Relaxed structures from a DFT study of an N dangling bond (backed by three Al) near the interface of Al2O3 on Al0.25Ga0.75N(0001)

They can include metastable forms and reference structures, such as a clean host or a free molecule. Learned potentials proposed many of the starting structures, and made any amorphous part.

A reaction's end (Al71Ga56H5N75O79, charge +1), relaxed in HSE06:
286
Lattice="11.4785 0 0 -0.4415 11.47 0 -0.3357 -0.4538 23.5157" pbc="T T T"
N 3.474 0.894 0.033
N 5.561 3.18 0.041
N 2.517 4.001 0.12
N 10.935 4.793 0.114
N 7.834 5.501 0.069
N 0.788 10.091 0.054
N 0.342 1.685 0.206
N 8.707 2.397 0.163
N 4.704 6.289 0.212
N 6.913 8.603 0.181
N 1.728 7.081 0.288
N 10.032 7.846 0.326
N 3.94 9.315 0.306
N 9.094 10.922 0.321
N 6.534 0.17 0.372
Ga 2.158 2.192 0.747
Ga 7.337 3.724 0.699
Al 5.163 1.47 0.755
Ga 10.46 3.009 0.76
Ga 4.306 4.463 0.778
Ga 1.205 5.254 0.812
Ga 9.563 6.003 0.816
Ga 6.533 6.769 0.789
Ga 2.546 10.624 0.78
Ga 10.938 11.341 0.807
Al 8.29 0.726 0.922
Al 3.475 7.553 0.882
Ga 0.345 8.351 0.859
Ga 8.661 9.094 0.906
Al 5.667 9.832 0.898
N 5.16 1.396 2.685
N 2.142 2.172 2.709
N 10.505 2.973 2.709
N 7.387 3.729 2.691
N 4.305 4.491 2.731
N 6.514 6.803 2.738
N 2.541 10.671 2.728
N 10.939 11.371 2.748
N 8.24 0.686 2.786
N 1.228 5.303 2.76
N 9.603 6.015 2.765
N 3.388 7.556 2.755
N 0.385 8.31 2.795
N 8.716 9.092 2.818
N 5.654 9.892 2.769
Al 3.431 0.934 3.349
Ga 5.629 3.198 3.332
Al 6.497 0.187 3.355
Ga 0.352 1.699 3.361
Ga 8.727 2.483 3.368
Ga 2.538 3.98 3.355
Ga 10.94 4.748 3.388
Ga 7.824 5.506 3.363
Ga 4.747 6.282 3.365
Al 1.669 7.044 3.386
Ga 10.061 7.807 3.389
Ga 6.949 8.578 3.42
Ga 3.858 9.366 3.361
Ga 0.797 10.117 3.405
Ga 9.16 10.888 3.407
N 6.517 0.182 5.25
N 3.398 0.9 5.26
N 0.307 1.723 5.315
N 8.778 2.481 5.32
N 5.64 3.217 5.283
N 2.539 3.98 5.302
N 10.923 4.709 5.343
N 7.808 5.546 5.313
N 4.792 6.316 5.316
N 1.658 7.037 5.28
N 10.032 7.84 5.335
N 3.834 9.389 5.306
N 0.82 10.13 5.346
N 6.986 8.564 5.364
N 9.17 10.84 5.353
Ga 8.284 0.684 5.929
Ga 5.171 1.433 5.905
Ga 2.09 2.196 5.949
Ga 7.411 3.737 5.922
Ga 4.315 4.508 5.896
Ga 9.601 6.028 5.924
Al 6.528 6.806 5.914
Ga 3.424 7.582 5.919
Ga 0.343 8.33 5.942
Al 8.734 9.087 5.937
Ga 5.628 9.871 5.918
Al 2.546 10.635 5.928
Ga 11.386 -0.078 5.969
Al 10.5 2.961 5.951
Ga 1.218 5.256 5.955
N 4.27 4.499 7.834
N 6.536 6.807 7.798
N 8.758 9.103 7.83
N 2.566 10.612 7.826
N -0.056 -0.047 7.923
N 8.287 0.71 7.885
N 5.16 1.452 7.853
N 2.057 2.233 7.924
N 10.499 2.909 7.86
N 7.439 3.704 7.872
N 1.251 5.23 7.928
N 9.621 6.016 7.864
N 3.433 7.624 7.87
N 0.35 8.32 7.889
N 5.587 9.879 7.864
Ga 5.629 3.241 8.439
Ga 4.76 6.301 8.411
Ga 6.966 8.618 8.43
Ga 6.503 0.199 8.494
Ga 3.396 0.927 8.505
Al 0.33 1.694 8.542
Al 8.75 2.453 8.461
Al 2.573 3.976 8.48
Ga 10.909 4.722 8.505
Ga 7.845 5.525 8.466
Ga 1.679 7.056 8.508
Ga 10.061 7.796 8.506
Al 3.856 9.382 8.463
Ga 0.81 10.099 8.536
Ga 9.196 10.891 8.502
N 8.78 2.475 10.344
N 4.776 6.282 10.33
N 5.61 3.279 10.375
N 2.655 3.989 10.392
N 7.821 5.538 10.413
N 6.95 8.696 10.362
N 3.857 9.418 10.359
N 9.219 10.89 10.45
N 6.465 0.214 10.454
N 3.37 0.9 10.473
N 0.305 1.688 10.493
N 10.88 4.702 10.475
N 1.697 7.032 10.483
N 10.068 7.764 10.454
N 0.854 10.051 10.503
Ga 7.411 3.721 10.915
Ga 1.236 5.204 10.893
Ga 6.514 6.866 10.943
Al 5.607 9.909 10.949
Ga 5.127 1.522 11.013
Al 10.46 2.938 11.041
Al 4.388 4.568 10.985
Ga 3.501 7.599 10.959
Ga 8.755 9.112 10.994
Ga 8.283 0.694 11.055
Ga 2.086 2.237 11.051
Ga 0.346 8.261 11.14
Al 2.559 10.61 11.099
Ga -0.053 -0.174 11.178
Ga 9.546 6.013 11.165
H 8.31 0.726 12.596
O 1.139 4.997 12.728
O 6.63 7.332 12.713
O 5.382 9.889 12.689
O 4.744 2.044 12.832
O 7.348 3.384 12.753
O 4.736 4.765 12.755
O 3.893 7.466 12.759
O 9.089 8.97 12.82
O 10.409 2.983 12.871
O 2.617 10.808 12.898
O 1.874 2.441 12.978
O 9.027 6.117 13.008
O -0.221 10.747 12.992
O 0.245 7.893 13.053
Al 8.184 7.652 13.546
Al 5.704 3.393 13.619
Al 5.353 8.273 13.647
Al 0.516 3.555 13.663
Al 8.767 2.857 13.751
Al 3.991 6.04 13.798
Al 0.831 6.382 13.784
Al 4.212 10.715 13.761
Al 10.596 9.219 13.927
Al 3.33 2.191 13.953
Al 1.16 11.179 14.188
O 8.709 1.284 14.629
O -0.362 5.393 14.633
O 2.405 6.172 14.657
O 6.983 8.555 14.743
O 5.553 0.396 14.758
Al 9.333 5.711 14.792
O 4.253 9.28 14.775
O 4.163 3.529 14.851
O 5.109 6.784 14.912
O 3.087 0.746 14.984
O 9.589 7.603 15.001
O 0.45 0.808 15.076
O 6.706 2.904 15.079
O 9.043 3.959 15.062
O 0.78 9.675 15.132
O 9.5 10.195 15.116
Al 10.182 0.448 15.265
Al 7.052 1.073 15.403
O 0.83 3.356 15.404
O 7.527 5.843 15.538
Al 8.026 9.537 15.824
Al 6.526 7.237 15.992
Al 7.51 4.131 16.182
Al 4.496 0.781 16.26
Al -0.131 4.734 16.34
Al 2.338 6.32 16.428
Al 4.025 8.954 16.429
O 7.276 11.003 16.388
Al 0.558 1.928 16.565
Al 4.356 3.85 16.593
O 2.506 8.08 16.724
O 10.325 1.258 16.804
Al 1 9.126 16.773
O 9.74 5.703 16.859
O 0.746 6.097 16.94
Al 9.652 7.484 16.906
O 6.126 1.302 16.996
O 7.991 8.182 16.985
O 3.817 2.256 17.145
O 3.909 10.624 17.111
O 5.935 4.401 17.237
O 5.304 7.953 17.204
O 3.278 5.107 17.299
O 10.831 8.775 17.322
O -0.209 3.396 17.562
O 8.492 3.691 17.673
Al 7.156 0.284 17.899
O 1.524 1.32 18.037
Al 9.611 2.372 17.954
O 1.609 9.824 18.37
O 8.466 1.096 18.648
Al 9.074 5.233 18.561
Al 3.274 2.217 18.827
O 9.743 7.166 18.899
Al 5.058 7.586 18.924
Al 4.004 10.544 18.884
Al 10.25 9.162 19.006
O 5.83 10.693 19.037
Al 1.491 -0.094 19.118
Al 5.888 4.545 19.051
O 2.107 3.586 19.226
Al 2.925 5.217 19.242
O 8.655 10.019 19.214
O -0.648 10.889 19.218
Al 0.269 3.356 19.34
O 4.647 5.925 19.305
O 3.755 8.775 19.271
O 1.702 6.581 19.39
O 3.464 0.465 19.479
O 10.547 2.046 19.485
O 4.797 3.182 19.546
O 10.633 4.846 19.502
Al 1.954 8.381 19.54
Al 9.827 0.377 19.563
O 7.525 5.124 19.579
Al -0.175 6.572 19.702
Al 7.071 9.604 19.687
O 6.475 8.012 19.803
O 0.145 8.445 19.994
O 1.591 -0.328 21.024
O 0.526 3.526 21.218
O 3.043 5.035 21.178
O 9.26 0.521 21.287
O 6.657 1.888 21.262
O 2.089 8.677 21.343
O 3.372 2.203 21.407
Al 5.218 2.845 21.427
O 5.793 4.657 21.426
O 4.059 10.554 21.393
H 4.957 10.907 21.37
O 8.898 3.746 21.475
Al 7.582 5.051 21.524
O 10.804 6.281 21.462
O 7.148 9.718 21.473
Al 3.114 0.431 21.609
O 8.003 6.851 21.604
O 4.819 7.538 21.604
O 9.976 9.194 21.605
Al 0.453 9.527 21.627
Al 10.565 4.454 21.714
Al 8.294 2.016 21.785
Al 2.215 3.568 21.753
Al 6.617 7.995 21.753
Al 4.468 5.786 21.866
Al 9.617 7.454 22.018
Al 3.674 8.84 21.994
Al 8.7 10.391 22.017
H -0.003 1.218 22.703
H 1.362 6.638 22.785
H 6.346 -0.271 22.882
